Relaxed structures: Fm-3m Na2S(110) on Fm-3m KBr(110)

1 cell of Na2S(110) on 1 of KBr(110), with [1-10] along [1-10]; the film is strained by +1.1% and +1.1% in the plane and −0.5% along its normal. The learned potential PET-MAD placed the film on the substrate, for up to three pairs of terminations. DFT then relaxed up to 6 Å on each side of the interface, with the rest of the substrate held and the rest of the film rigid, and the same atoms of each slab alone.

The interface (8 Br, 8 K, 16 Na and 8 S atoms), relaxed in r2SCAN+rVV10:
40
Lattice="4.6282 0 0 0 6.5452 0 0 0 48" pbc="T T F"
K 2.308 3.267 6.737
Br 2.326 6.542 6.673
K 0.005 0 8.909
Br 4.626 3.275 8.944
Br 2.314 0 11.271
K 2.314 3.273 11.271
K 0 0 13.584
Br 0 3.273 13.584
Br 2.314 0 15.899
K 2.314 3.273 15.899
K 0 0 18.213
Br 0 3.273 18.213
Br 2.245 0.001 20.456
K 2.432 3.274 20.624
K 4.461 0.007 22.685
Br 0.306 3.279 23.028
S 3.224 0.006 25.491
Na 0.941 1.626 25.495
Na 0.945 4.931 25.495
Na 3.253 1.645 27.742
S 0.939 3.278 27.725
Na 3.25 4.912 27.741
S 3.254 0.005 30.021
Na 0.94 1.639 30.021
Na 0.939 4.916 30.021
Na 3.254 1.644 32.298
S 0.939 3.278 32.298
Na 3.254 4.912 32.298
S 3.254 0.005 34.575
Na 0.94 1.639 34.575
Na 0.939 4.916 34.575
Na 3.254 1.644 36.852
S 0.939 3.278 36.852
Na 3.254 4.912 36.852
Na 0.939 1.643 39.11
Na 0.94 4.914 39.111
S 3.253 0.007 39.193
S 0.944 3.279 41.324
Na 3.257 4.766 41.349
Na 3.257 1.787 41.352

The strained slab of Fm-3m Na2S(110) alone (16 Na and 8 S atoms), relaxed in r2SCAN+rVV10:
24
Lattice="4.6282 0 0 0 6.5452 0 0 0 30.24" pbc="T T F"
S 3.258 0.004 7.233
Na 0.944 1.492 7.206
Na 0.944 5.058 7.205
Na 3.255 1.641 9.445
S 0.941 3.278 9.364
Na 3.255 4.913 9.445
S 3.254 0.004 11.704
Na 0.94 1.638 11.704
Na 0.94 4.915 11.704
Na 3.254 1.642 13.981
S 0.94 3.277 13.981
Na 3.254 4.911 13.981
S 3.254 0.004 16.258
Na 0.94 1.638 16.258
Na 0.94 4.915 16.258
Na 3.254 1.642 18.535
S 0.94 3.277 18.535
Na 3.254 4.911 18.535
Na 0.939 1.642 20.794
Na 0.941 4.912 20.795
S 3.254 0.006 20.876
Na 3.257 1.785 23.035
S 0.945 3.277 23.008
Na 3.258 4.765 23.033
